Relaxed structures: R-3m RbNdSe2(0001) on R3m MoS2(0001)

4 cells of RbNdSe2(0001) on 7 of MoS2(0001), with [2-1-10] along [41-50]; the film is strained by −3.2% and −3.2% in the plane and +2.7% along its normal. The learned potential PET-MAD placed the film on the substrate, for up to three pairs of terminations. DFT then relaxed up to 6 Å on each side of the interface, with the rest of the substrate held and the rest of the film rigid, and the same atoms of each slab alone.

The interface (28 Mo, 12 Nd, 12 Rb, 56 S and 24 Se atoms), relaxed in r2SCAN+rVV10:
132
Lattice="-1.5888 8.2555 0 -6.3551 -5.5037 0 0 0 64" pbc="T T F"
S -6.357 -1.825 7.685
S -3.18 -1.825 7.685
S -4.768 0.927 7.685
S -1.591 0.926 7.685
S -6.357 3.678 7.685
S -3.18 3.678 7.685
S -1.591 6.43 7.685
Mo -4.769 -2.743 9.239
Mo -6.358 0.008 9.239
Mo -3.18 0.008 9.239
Mo -0.003 0.009 9.239
Mo -4.769 2.76 9.239
Mo -1.591 2.76 9.239
Mo -3.18 5.512 9.239
S -6.357 -1.824 10.793
S -3.18 -1.824 10.793
S -4.768 0.928 10.793
S -1.591 0.928 10.793
S -6.357 3.679 10.793
S -3.179 3.679 10.793
S -1.591 6.431 10.793
S -4.766 -2.752 13.828
S -6.355 0 13.828
S -3.178 0 13.828
S 0 0 13.828
S -4.766 2.752 13.828
S -1.589 2.752 13.828
S -3.178 5.504 13.828
Mo -6.355 -3.669 15.382
Mo -4.766 -0.917 15.382
Mo -1.589 -0.917 15.382
Mo -6.355 1.835 15.382
Mo -3.178 1.835 15.382
Mo -4.766 4.586 15.382
Mo -1.589 4.586 15.382
S -4.766 -2.752 16.937
S -6.355 0 16.937
S -3.178 0 16.937
S 0 0 16.937
S -4.766 2.752 16.937
S -1.589 2.752 16.937
S -3.178 5.504 16.937
S -6.355 -3.669 20.031
S -4.766 -0.917 20.031
S -1.589 -0.917 20.031
S -6.355 1.835 20.031
S -3.178 1.835 20.031
S -4.766 4.586 20.031
S -1.589 4.586 20.031
Mo -6.355 -1.835 21.585
Mo -3.178 -1.835 21.585
Mo -4.766 0.917 21.585
Mo -1.589 0.917 21.585
Mo -6.355 3.669 21.585
Mo -3.178 3.669 21.585
Mo -1.589 6.421 21.585
S -6.355 -3.669 23.14
S -4.766 -0.917 23.14
S -1.589 -0.917 23.14
S -6.355 1.835 23.14
S -3.178 1.835 23.14
S -4.766 4.586 23.14
S -1.589 4.586 23.14
S -6.357 -1.833 26.205
S -3.18 -1.835 26.206
S -4.771 0.917 26.208
S -1.596 0.911 26.206
S -6.358 3.664 26.208
S -3.181 3.667 26.21
S -1.594 6.418 26.204
Mo -4.766 -2.752 27.755
Mo -6.361 0.004 27.759
Mo -3.187 -0.004 27.761
Mo -4.77 2.746 27.762
Mo -1.588 2.747 27.755
Mo -3.18 5.505 27.76
Mo -1.596 8.247 27.756
S -6.352 -1.83 29.301
S -3.182 -1.839 29.314
S -4.772 0.915 29.317
S -1.596 0.907 29.304
S -6.369 3.669 29.304
S -3.171 3.667 29.307
S -1.594 6.42 29.314
Rb -0.833 2.342 32.372
Rb -4.795 3.71 32.375
Se -4.796 -2.704 34.555
Se -1.621 0.041 34.556
Se -5.591 1.417 34.557
Se -2.412 4.177 34.559
Nd -6.38 -0.858 36.196
Nd -3.212 1.867 36.212
Nd -7.184 3.243 36.21
Nd -3.997 6.022 36.195
Se -4.004 -0.421 37.899
Se -0.821 2.347 37.9
Se -4.794 3.723 37.9
Se -1.622 6.459 37.898
Rb -4.795 -2.705 40.268
Rb -1.618 0.047 40.268
Rb -5.59 1.423 40.268
Rb -2.412 4.175 40.268
Se -6.386 -0.871 42.655
Se -3.208 1.881 42.655
Se -7.18 3.257 42.655
Se -4.003 6.009 42.655
Nd -4.001 -0.412 44.337
Nd -0.824 2.34 44.337
Nd -4.796 3.716 44.337
Nd -1.618 6.468 44.337
Se -4.795 -2.704 46.02
Se -1.617 0.048 46.02
Se -5.589 1.424 46.02
Se -2.411 4.176 46.02
Rb -6.384 -0.87 48.406
Rb -3.207 1.882 48.406
Rb -7.179 3.257 48.406
Rb -4.001 6.009 48.406
Se -4.003 -0.412 50.792
Se -0.825 2.34 50.792
Se -4.797 3.715 50.792
Se -1.619 6.467 50.792
Nd -4.791 -2.692 52.513
Nd -1.623 0.031 52.517
Nd -5.595 1.407 52.517
Nd -2.408 4.188 52.513
Se -6.378 -0.855 54.224
Se -3.21 1.871 54.234
Se -7.182 3.247 54.234
Se -3.995 6.025 54.224
Rb -0.816 2.352 56.32
Rb -4.788 3.727 56.32

The strained slab of R-3m RbNdSe2(0001) alone (12 Nd, 12 Rb and 24 Se atoms), relaxed in r2SCAN+rVV10:
48
Lattice="-1.5888 8.2555 0 -6.3551 -5.5037 0 0 0 38.4" pbc="T T F"
Rb -0.829 2.324 7.347
Rb -4.801 3.702 7.347
Se -4.792 -2.693 9.385
Se -1.624 0.032 9.393
Se -5.596 1.408 9.393
Se -2.409 4.187 9.384
Nd -6.379 -0.853 11.059
Nd -3.214 1.864 11.065
Nd -7.186 3.24 11.065
Nd -3.996 6.027 11.059
Se -4.005 -0.42 12.735
Se -0.821 2.351 12.729
Se -4.793 3.726 12.729
Se -1.621 6.46 12.735
Rb -4.796 -2.705 15.117
Rb -1.618 0.046 15.117
Rb -5.59 1.422 15.117
Rb -2.413 4.174 15.117
Se -6.386 -0.872 17.503
Se -3.209 1.88 17.503
Se -7.181 3.256 17.503
Se -4.003 6.008 17.503
Nd -4.002 -0.412 19.186
Nd -0.824 2.34 19.186
Nd -4.796 3.716 19.186
Nd -1.619 6.467 19.186
Se -4.795 -2.705 20.869
Se -1.617 0.047 20.869
Se -5.589 1.423 20.869
Se -2.412 4.175 20.869
Rb -6.385 -0.871 23.254
Rb -3.207 1.881 23.254
Rb -7.179 3.257 23.254
Rb -4.002 6.009 23.254
Se -4.003 -0.413 25.641
Se -0.826 2.339 25.641
Se -4.798 3.715 25.641
Se -1.62 6.467 25.641
Nd -4.792 -2.693 27.362
Nd -1.624 0.031 27.366
Nd -5.596 1.407 27.366
Nd -2.408 4.187 27.362
Se -6.379 -0.855 29.072
Se -3.211 1.871 29.083
Se -7.183 3.247 29.083
Se -3.996 6.024 29.072
Rb -0.816 2.351 31.168
Rb -4.788 3.727 31.168
